Relaxed structures from a DFT study of N on Si's site at the antiphase boundary on (110) in SiC (F-43m)

They can include metastable forms and reference structures, such as a clean host or a free molecule. Learned potentials proposed many of the starting structures, and made any amorphous part.

A guest at one site (C176NSi175, charge +1), relaxed in r2SCAN:
352
Lattice="6.1609 -8.7129 0 6.1609 8.7129 0 0 0 34.0665" pbc="T T T"
Si 4.619 -6.331 0.679
Si 7.701 -6.328 0.71
C 6.16 -5.241 0.698
Si 1.54 -1.971 0.683
Si 4.62 -1.971 0.683
Si 7.701 -1.974 0.675
Si 10.783 -1.971 0.683
C 3.079 -0.88 0.702
C 6.161 -0.885 0.689
C 9.242 -0.885 0.689
Si 4.623 2.382 0.679
Si 7.701 2.383 0.676
C 3.082 3.472 0.698
C 6.162 3.473 0.692
C 9.241 3.473 0.692
C 6.163 7.833 0.702
Si 6.159 -8.507 2.247
Si 3.079 -4.148 2.23
Si 6.159 -4.147 2.23
Si 9.243 -4.147 2.23
C 4.616 -3.056 2.228
C 7.701 -3.064 2.215
Si 3.083 0.205 2.247
Si 6.162 0.204 2.226
Si 9.241 0.204 2.226
C 4.621 1.292 2.219
C 7.701 1.291 2.215
C 10.781 1.292 2.219
Si 6.163 4.564 2.23
C 4.626 5.657 2.228
C 7.701 5.656 2.224
C 1.54 1.29 2.284
Si 4.617 -6.333 3.741
Si 7.701 -1.976 3.738
Si 4.625 2.38 3.741
Si 7.701 2.38 3.74
Si 7.701 -6.309 3.814
C 6.16 -5.247 3.786
Si 1.54 -1.974 3.757
Si 4.626 -1.979 3.765
Si 10.776 -1.979 3.765
C 3.069 -0.871 3.819
C 6.162 -0.891 3.786
C 9.241 -0.891 3.786
C 3.082 3.466 3.786
C 6.161 3.467 3.784
C 9.242 3.467 3.784
C 6.173 7.842 3.819
Si 3.087 -4.158 5.331
Si 6.204 -4.182 5.329
Si 9.199 -4.182 5.329
C 4.643 -3.099 5.281
C 7.701 -3.068 5.256
Si 6.167 0.204 5.328
Si 9.236 0.204 5.328
C 4.628 1.285 5.255
C 7.701 1.289 5.257
C 10.775 1.285 5.255
Si 6.155 4.555 5.331
C 4.599 5.614 5.281
C 7.701 5.635 5.263
Si 6.153 -8.484 5.376
Si 3.089 0.229 5.376
C 1.54 1.409 5.49
Si 4.643 -6.378 6.78
N 7.701 -6.381 6.847
Si 1.541 -1.99 6.775
Si 4.633 -1.992 6.782
Si 7.701 -1.986 6.776
Si 10.77 -1.992 6.782
Si 4.599 2.335 6.78
Si 7.701 2.364 6.778
C 6.302 -5.37 6.928
C 3.087 -0.896 6.905
C 6.164 -0.893 6.908
C 9.239 -0.893 6.908
C 2.94 3.343 6.928
C 6.135 3.465 6.913
C 9.268 3.465 6.913
C 6.154 7.816 6.906
C 6.199 -4.623 8.348
C 3.053 -0.135 8.335
C 3.042 4.089 8.348
C 6.189 8.578 8.335
C 6.164 -0.206 8.39
C 9.238 -0.206 8.39
Si 1.541 0.991 8.41
C 6.158 4.15 8.388
C 9.245 4.15 8.388
Si 4.632 -3.49 8.496
Si 7.701 -3.477 8.507
Si 4.637 0.893 8.524
Si 7.701 0.892 8.526
Si 10.766 0.893 8.525
Si 4.609 5.223 8.496
Si 7.702 5.247 8.517
Si 6.153 -5.66 9.965
C 4.621 -2.381 10.01
C 7.701 -2.395 10.029
Si 3.068 -1.279 9.95
Si 6.165 -1.304 9.966
Si 9.238 -1.304 9.966
C 1.54 1.984 9.967
C 4.624 1.973 10.04
C 7.701 1.974 10.043
C 10.779 1.973 10.04
Si 3.089 3.053 9.965
Si 6.164 3.057 9.974
Si 9.238 3.057 9.974
C 4.621 6.332 10.01
C 7.701 6.341 10.028
Si 6.174 7.434 9.95
C 6.157 -4.558 11.503
Si 4.615 -3.466 11.546
C 3.082 -0.201 11.503
C 6.163 -0.209 11.514
C 9.24 -0.209 11.514
Si 1.54 0.88 11.519
C 3.085 4.155 11.503
C 6.163 4.158 11.513
C 9.239 4.158 11.513
Si 4.627 5.247 11.546
C 6.159 8.511 11.503
Si 7.701 -3.475 11.552
Si 4.626 0.882 11.557
Si 7.701 0.881 11.559
Si 10.777 0.882 11.557
Si 7.701 5.247 11.554
Si 6.157 -5.652 13.065
C 4.62 -2.383 13.077
C 7.701 -2.388 13.081
Si 3.08 -1.295 13.069
Si 6.162 -1.298 13.073
Si 9.241 -1.298 13.073
C 1.541 1.974 13.051
C 4.623 1.972 13.082
C 7.701 1.972 13.085
C 10.78 1.972 13.082
Si 3.085 3.061 13.065
Si 6.163 3.062 13.074
Si 9.24 3.062 13.074
C 4.622 6.33 13.077
C 7.701 6.332 13.081
Si 6.162 7.418 13.069
C 6.161 -4.563 14.606
Si 4.62 -3.472 14.621
Si 7.701 -3.474 14.622
C 3.081 -0.203 14.606
C 6.162 -0.206 14.611
C 9.241 -0.206 14.611
Si 1.541 0.885 14.608
Si 4.622 0.885 14.624
Si 7.701 0.884 14.626
Si 10.78 0.885 14.624
C 3.081 4.15 14.606
C 6.162 4.152 14.611
C 9.241 4.152 14.612
Si 4.622 5.241 14.62
Si 7.701 5.242 14.623
C 6.161 8.51 14.606
C 1.54 1.972 16.146
Si 6.16 -5.652 16.158
C 4.621 -2.384 16.154
C 7.701 -2.386 16.156
Si 3.081 -1.294 16.159
Si 6.161 -1.296 16.162
Si 9.241 -1.296 16.162
C 4.622 1.972 16.156
C 7.701 1.972 16.158
C 10.781 1.972 16.156
Si 3.081 3.06 16.158
Si 6.162 3.061 16.163
Si 9.241 3.061 16.163
C 4.621 6.329 16.154
C 7.701 6.33 16.156
Si 6.161 7.418 16.159
C 6.161 -4.563 17.7
Si 4.621 -3.473 17.699
Si 7.701 -3.473 17.699
C 3.081 -0.205 17.7
C 6.161 -0.206 17.703
C 9.241 -0.206 17.703
Si 1.54 0.884 17.694
Si 4.621 0.884 17.7
Si 7.701 0.883 17.701
Si 10.781 0.884 17.7
C 3.081 4.15 17.7
C 6.161 4.151 17.703
C 9.241 4.151 17.703
Si 4.621 5.24 17.699
Si 7.701 5.241 17.7
C 6.161 8.507 17.7
C 4.621 -2.385 19.231
C 7.701 -2.386 19.232
C 1.54 1.971 19.228
C 4.621 1.971 19.232
C 7.701 1.971 19.233
C 10.782 1.971 19.232
C 4.621 6.328 19.231
C 7.701 6.328 19.232
Si 6.161 -5.654 19.251
Si 3.081 -1.297 19.251
Si 6.161 -1.298 19.252
Si 9.242 -1.298 19.252
Si 3.081 3.059 19.251
Si 6.161 3.059 19.252
Si 9.241 3.059 19.252
Si 6.161 7.416 19.251
C 6.161 -4.562 20.803
Si 4.621 -3.474 20.769
Si 7.701 -3.474 20.77
C 3.081 -0.205 20.803
C 6.161 -0.205 20.804
C 9.242 -0.205 20.804
Si 1.54 0.882 20.768
Si 4.621 0.882 20.77
Si 7.701 0.882 20.77
Si 10.782 0.882 20.77
C 3.081 4.151 20.803
C 6.161 4.152 20.804
C 9.242 4.152 20.804
Si 4.621 5.239 20.769
Si 7.701 5.239 20.77
C 6.161 8.508 20.803
C 4.621 -2.383 22.283
C 7.701 -2.383 22.283
C 1.54 1.973 22.283
C 4.621 1.973 22.284
C 7.701 1.974 22.284
C 10.782 1.973 22.284
C 4.621 6.33 22.283
C 7.701 6.33 22.284
Si 6.161 -5.658 22.359
Si 3.081 -1.301 22.359
Si 6.161 -1.301 22.359
Si 9.242 -1.301 22.359
Si 3.081 3.055 22.359
Si 6.161 3.056 22.36
Si 9.242 3.056 22.36
Si 6.161 7.412 22.359
Si 4.621 -3.464 23.811
Si 7.701 -3.464 23.811
Si 1.54 0.893 23.811
Si 4.621 0.893 23.811
Si 7.701 0.893 23.811
Si 10.782 0.893 23.811
Si 4.621 5.249 23.811
Si 7.701 5.25 23.811
C 6.161 -4.557 23.941
C 3.081 -0.201 23.941
C 6.161 -0.201 23.941
C 9.242 -0.201 23.941
C 3.081 4.155 23.941
C 6.161 4.156 23.941
C 9.242 4.156 23.941
C 6.161 8.512 23.941
C 6.161 -5.244 25.43
C 3.081 -0.887 25.43
C 6.161 -0.887 25.429
C 9.242 -0.887 25.429
C 3.081 3.469 25.43
C 6.161 3.469 25.43
C 9.241 3.469 25.43
C 6.161 7.826 25.43
Si 4.621 -6.338 25.559
Si 7.701 -6.338 25.561
Si 1.54 -1.981 25.56
Si 4.621 -1.981 25.559
Si 7.701 -1.981 25.559
Si 10.782 -1.981 25.559
Si 4.621 2.375 25.559
Si 7.701 2.375 25.559
Si 6.161 -8.5 27.012
Si 3.08 -4.143 27.011
Si 6.161 -4.144 27.011
Si 9.242 -4.144 27.011
Si 3.081 0.213 27.012
Si 6.161 0.213 27.01
Si 9.241 0.213 27.01
Si 6.161 4.57 27.011
C 4.621 -3.062 27.088
C 7.701 -3.062 27.087
C 1.54 1.295 27.09
C 4.621 1.295 27.087
C 7.701 1.295 27.086
C 10.782 1.295 27.087
C 4.621 5.651 27.088
C 7.701 5.652 27.088
Si 4.621 -6.327 28.6
Si 7.701 -6.327 28.604
C 6.161 -5.24 28.569
Si 1.54 -1.97 28.601
Si 4.621 -1.97 28.601
Si 7.701 -1.971 28.599
Si 10.782 -1.97 28.601
C 3.081 -0.883 28.569
C 6.161 -0.884 28.567
C 9.241 -0.884 28.567
Si 4.621 2.386 28.6
Si 7.701 2.386 28.599
C 3.081 3.473 28.569
C 6.161 3.473 28.567
C 9.241 3.473 28.567
C 6.161 7.83 28.569
Si 6.161 -8.504 30.121
Si 3.08 -4.147 30.118
Si 6.161 -4.148 30.119
Si 9.242 -4.148 30.119
C 4.621 -3.059 30.14
C 7.701 -3.06 30.138
Si 3.081 0.209 30.121
Si 6.161 0.209 30.117
Si 9.241 0.209 30.117
C 1.54 1.297 30.146
C 4.621 1.297 30.138
C 7.701 1.297 30.137
C 10.781 1.297 30.138
Si 6.161 4.566 30.118
C 4.621 5.654 30.14
C 7.701 5.654 30.139
Si 4.62 -6.329 31.67
Si 7.701 -6.328 31.681
C 6.161 -5.24 31.67
Si 1.54 -1.971 31.672
Si 4.621 -1.972 31.672
Si 7.701 -1.973 31.668
Si 10.782 -1.972 31.672
C 3.08 -0.881 31.673
C 6.161 -0.883 31.666
C 9.241 -0.883 31.666
Si 4.622 2.384 31.67
Si 7.701 2.385 31.668
C 3.081 3.473 31.67
C 6.161 3.474 31.667
C 9.241 3.474 31.667
C 6.161 7.832 31.673
Si 6.161 -8.505 33.215
Si 6.161 -4.15 33.21
Si 9.242 -4.15 33.21
Si 3.08 -4.149 33.208
C 4.62 -3.061 33.217
C 7.701 -3.062 33.212
Si 3.081 0.208 33.215
Si 6.161 0.207 33.205
Si 9.241 0.207 33.205
C 1.54 1.297 33.236
C 4.621 1.296 33.213
C 7.701 1.296 33.211
C 10.781 1.296 33.213
Si 6.162 4.564 33.208
C 4.621 5.652 33.217
C 7.701 5.654 33.216

A guest at one site (C176NSi175, charge +1), relaxed in r2SCAN:
352
Lattice="6.1609 -8.7129 0 6.1609 8.7129 0 0 0 34.0665" pbc="T T T"
Si 4.616 -6.301 0.653
Si 7.706 -6.301 0.653
C 6.161 -5.218 0.668
Si 1.536 -1.953 0.675
Si 4.619 -1.957 0.663
Si 7.703 -1.957 0.663
Si 10.785 -1.953 0.675
C 3.079 -0.869 0.677
C 6.161 -0.871 0.677
C 9.243 -0.869 0.677
Si 4.623 2.401 0.67
Si 7.699 2.401 0.67
C 3.09 3.501 0.684
C 6.161 3.493 0.69
C 9.232 3.501 0.684
C 6.161 7.848 0.679
Si 6.161 -8.461 2.194
Si 3.074 -4.124 2.229
Si 6.161 -4.127 2.202
Si 9.248 -4.124 2.229
C 4.618 -3.044 2.203
C 7.704 -3.044 2.203
Si 3.078 0.223 2.209
Si 6.161 0.216 2.216
Si 9.244 0.223 2.209
C 1.544 1.32 2.179
C 4.621 1.305 2.206
C 7.701 1.305 2.206
C 10.778 1.32 2.179
Si 6.161 4.58 2.234
C 4.642 5.693 2.24
C 7.68 5.693 2.24
Si 4.642 -6.32 3.704
Si 7.679 -6.32 3.704
Si 4.62 -1.966 3.733
Si 7.702 -1.966 3.733
Si 4.613 2.382 3.737
Si 7.709 2.382 3.737
C 6.161 -5.218 3.75
Si 1.523 -1.913 3.777
Si 10.799 -1.913 3.777
C 3.08 -0.879 3.77
C 6.161 -0.881 3.774
C 9.242 -0.879 3.77
C 3.075 3.469 3.78
C 6.161 3.467 3.786
C 9.247 3.469 3.78
C 6.161 8.011 3.848
N 6.161 -8.346 5.036
C 4.619 -3.063 5.249
C 7.703 -3.063 5.249
C 1.352 1.213 5.166
C 10.969 1.213 5.166
Si 3.09 -4.157 5.322
Si 9.232 -4.157 5.322
Si 6.161 -4.145 5.312
Si 3.012 0.191 5.31
Si 6.161 0.203 5.321
Si 9.31 0.191 5.31
C 4.582 1.28 5.251
C 7.74 1.28 5.251
Si 6.161 4.558 5.331
C 4.626 5.654 5.272
C 7.696 5.654 5.272
Si 4.69 -6.406 6.741
Si 7.632 -6.406 6.741
Si 1.566 -2.008 6.794
Si 4.624 -1.991 6.773
Si 7.698 -1.991 6.773
Si 10.755 -2.008 6.794
Si 4.612 2.352 6.771
Si 7.71 2.352 6.771
C 6.161 -5.25 6.899
C 3.073 -0.898 6.918
C 6.161 -0.892 6.907
C 9.249 -0.898 6.918
C 3.054 3.414 6.884
C 6.161 3.447 6.902
C 9.267 3.414 6.884
C 6.161 7.542 7.294
C 6.161 -4.575 8.385
C 3.085 -0.214 8.392
C 6.161 -0.215 8.395
C 9.237 -0.214 8.392
C 3.061 4.115 8.373
C 6.161 4.128 8.389
C 9.26 4.115 8.373
C 6.161 8.451 8.443
Si 4.626 -3.481 8.516
Si 7.696 -3.481 8.516
Si 1.548 0.862 8.531
Si 4.627 0.882 8.525
Si 7.695 0.882 8.525
Si 10.774 0.862 8.531
Si 4.616 5.193 8.548
Si 7.705 5.193 8.548
Si 6.161 -5.672 9.971
C 4.621 -2.402 10.043
C 7.701 -2.402 10.043
Si 3.09 -1.315 9.981
Si 6.161 -1.317 9.975
Si 9.231 -1.315 9.981
C 1.535 1.949 10.044
C 10.787 1.949 10.044
C 4.619 1.956 10.05
C 7.703 1.956 10.05
Si 3.076 3.031 9.979
Si 6.161 3.032 9.986
Si 9.246 3.031 9.979
C 4.614 6.308 10.042
C 7.707 6.308 10.042
Si 6.161 7.366 10.06
C 6.161 -4.578 11.521
C 3.08 -0.222 11.526
C 6.161 -0.221 11.525
C 9.241 -0.222 11.526
C 3.077 4.133 11.523
C 6.161 4.139 11.525
C 9.245 4.133 11.523
Si 4.623 -3.49 11.565
Si 7.699 -3.49 11.565
Si 1.544 0.867 11.573
Si 4.622 0.866 11.569
Si 7.7 0.866 11.569
Si 10.778 0.867 11.573
Si 4.614 5.216 11.575
Si 7.708 5.216 11.575
C 6.161 8.492 11.553
Si 6.161 -5.667 13.084
C 4.621 -2.401 13.093
C 7.701 -2.401 13.093
Si 3.083 -1.313 13.087
Si 6.161 -1.312 13.085
Si 9.239 -1.313 13.087
C 1.54 1.957 13.096
C 4.621 1.957 13.095
C 7.701 1.957 13.095
C 10.782 1.957 13.096
Si 3.08 3.043 13.087
Si 6.161 3.044 13.088
Si 9.242 3.043 13.087
C 4.619 6.312 13.097
C 7.702 6.312 13.097
Si 6.161 7.396 13.106
C 6.161 -4.575 14.622
Si 4.621 -3.486 14.635
Si 7.7 -3.486 14.635
C 3.081 -0.219 14.623
C 6.161 -0.219 14.622
C 9.241 -0.219 14.623
Si 1.541 0.871 14.638
Si 4.621 0.871 14.637
Si 7.701 0.871 14.637
Si 10.781 0.871 14.638
C 3.08 4.137 14.623
C 6.161 4.138 14.624
C 9.242 4.137 14.623
Si 4.619 5.225 14.639
Si 7.702 5.225 14.639
C 6.161 8.494 14.632
Si 6.161 -5.663 16.173
C 4.621 -2.395 16.166
C 7.701 -2.395 16.166
Si 3.081 -1.307 16.174
Si 6.161 -1.307 16.173
Si 9.241 -1.307 16.174
C 1.54 1.961 16.168
C 4.621 1.961 16.167
C 7.701 1.961 16.167
C 10.782 1.961 16.168
Si 3.08 3.049 16.174
Si 6.161 3.049 16.174
Si 9.241 3.049 16.174
C 4.62 6.317 16.168
C 7.701 6.317 16.168
Si 6.161 7.405 16.179
C 6.161 -4.571 17.711
Si 4.621 -3.481 17.709
Si 7.701 -3.481 17.709
C 3.08 -0.214 17.712
C 6.161 -0.214 17.711
C 9.241 -0.214 17.712
Si 1.54 0.875 17.711
Si 4.621 0.875 17.71
Si 7.701 0.875 17.71
Si 10.781 0.875 17.711
C 3.08 4.142 17.711
C 6.161 4.142 17.712
C 9.241 4.142 17.711
Si 4.62 5.231 17.711
Si 7.701 5.231 17.711
C 6.161 8.499 17.714
C 4.621 -2.391 19.239
C 7.701 -2.391 19.239
C 1.54 1.966 19.239
C 4.621 1.965 19.239
C 7.701 1.965 19.239
C 10.782 1.966 19.239
C 4.621 6.322 19.24
C 7.701 6.322 19.24
Si 6.161 -5.66 19.26
Si 3.08 -1.304 19.26
Si 6.161 -1.303 19.26
Si 9.241 -1.304 19.26
Si 3.08 3.053 19.26
Si 6.161 3.053 19.26
Si 9.241 3.053 19.26
Si 6.161 7.409 19.262
C 6.161 -4.564 20.808
Si 4.621 -3.478 20.775
Si 7.701 -3.478 20.775
C 3.08 -0.208 20.808
C 6.161 -0.208 20.808
C 9.241 -0.208 20.808
Si 1.54 0.879 20.776
Si 4.621 0.879 20.776
Si 7.701 0.879 20.776
Si 10.782 0.879 20.776
C 3.08 4.149 20.808
C 6.161 4.148 20.809
C 9.241 4.149 20.808
Si 4.621 5.235 20.776
Si 7.701 5.235 20.776
C 6.161 8.505 20.809
C 4.621 -2.383 22.285
C 7.701 -2.383 22.285
C 1.54 1.973 22.286
C 4.621 1.973 22.286
C 7.701 1.973 22.286
C 10.782 1.973 22.286
C 4.621 6.329 22.286
C 7.701 6.329 22.286
Si 6.161 -5.659 22.362
Si 3.08 -1.302 22.363
Si 6.161 -1.302 22.362
Si 9.241 -1.302 22.363
Si 3.08 3.054 22.363
Si 6.161 3.054 22.363
Si 9.241 3.054 22.363
Si 6.161 7.411 22.363
Si 4.621 -3.462 23.812
Si 7.701 -3.462 23.812
Si 1.54 0.894 23.812
Si 4.621 0.894 23.812
Si 7.701 0.894 23.812
Si 10.782 0.894 23.812
Si 4.621 5.25 23.813
Si 7.701 5.25 23.813
C 6.161 -4.555 23.94
C 3.08 -0.199 23.941
C 6.161 -0.199 23.941
C 9.241 -0.199 23.941
C 3.08 4.157 23.941
C 6.161 4.157 23.942
C 9.241 4.157 23.941
C 6.161 8.514 23.942
C 6.161 -5.24 25.427
C 3.08 -0.883 25.428
C 6.161 -0.883 25.428
C 9.241 -0.883 25.428
C 3.081 3.473 25.428
C 6.161 3.473 25.429
C 9.241 3.473 25.428
C 6.161 7.829 25.428
Si 4.621 -6.333 25.557
Si 7.701 -6.333 25.557
Si 1.54 -1.977 25.558
Si 4.621 -1.976 25.557
Si 7.701 -1.976 25.557
Si 10.782 -1.977 25.558
Si 4.621 2.38 25.558
Si 7.701 2.38 25.558
Si 6.161 -8.493 27.007
Si 3.08 -4.137 27.007
Si 6.161 -4.137 27.005
Si 9.242 -4.137 27.007
Si 3.08 0.22 27.007
Si 6.161 0.22 27.007
Si 9.241 0.22 27.007
Si 6.161 4.576 27.008
C 4.621 -3.055 27.083
C 7.701 -3.055 27.083
C 1.54 1.301 27.082
C 4.621 1.301 27.084
C 7.701 1.301 27.084
C 10.782 1.301 27.082
C 4.621 5.657 27.085
C 7.701 5.657 27.085
Si 4.621 -6.317 28.592
Si 7.701 -6.317 28.592
C 6.161 -5.231 28.559
Si 1.54 -1.961 28.595
Si 4.621 -1.961 28.593
Si 7.701 -1.961 28.593
Si 10.782 -1.961 28.595
C 3.08 -0.875 28.561
C 6.161 -0.875 28.561
C 9.241 -0.875 28.561
Si 4.621 2.395 28.595
Si 7.701 2.395 28.595
C 3.081 3.482 28.561
C 6.161 3.482 28.563
C 9.241 3.482 28.561
C 6.161 7.838 28.561
Si 6.161 -8.491 30.108
Si 3.08 -4.135 30.11
Si 6.161 -4.135 30.106
Si 9.242 -4.135 30.11
C 4.62 -3.048 30.129
C 7.701 -3.048 30.129
Si 3.08 0.221 30.109
Si 6.161 0.221 30.109
Si 9.242 0.221 30.109
C 1.541 1.309 30.128
C 4.621 1.308 30.131
C 7.701 1.308 30.131
C 10.781 1.309 30.128
Si 6.161 4.577 30.112
C 4.621 5.665 30.133
C 7.701 5.665 30.133
Si 4.62 -6.313 31.655
Si 7.702 -6.313 31.655
C 6.161 -5.225 31.652
Si 1.539 -1.957 31.663
Si 4.62 -1.958 31.658
Si 7.702 -1.958 31.658
Si 10.783 -1.957 31.663
C 3.08 -0.869 31.657
C 6.161 -0.869 31.657
C 9.242 -0.869 31.657
Si 4.621 2.398 31.661
Si 7.701 2.398 31.661
C 3.082 3.489 31.658
C 6.161 3.488 31.662
C 9.24 3.489 31.658
C 6.161 7.846 31.658
Si 6.161 -8.485 33.194
Si 3.077 -4.13 33.196
Si 6.161 -4.131 33.188
Si 9.245 -4.13 33.196
C 4.619 -3.045 33.198
C 7.703 -3.045 33.198
Si 3.08 0.223 33.195
Si 6.161 0.222 33.196
Si 9.242 0.223 33.195
C 1.543 1.316 33.196
C 4.621 1.312 33.204
C 7.701 1.312 33.204
C 10.779 1.316 33.196
Si 6.161 4.579 33.202
C 4.623 5.67 33.209
C 7.699 5.67 33.209
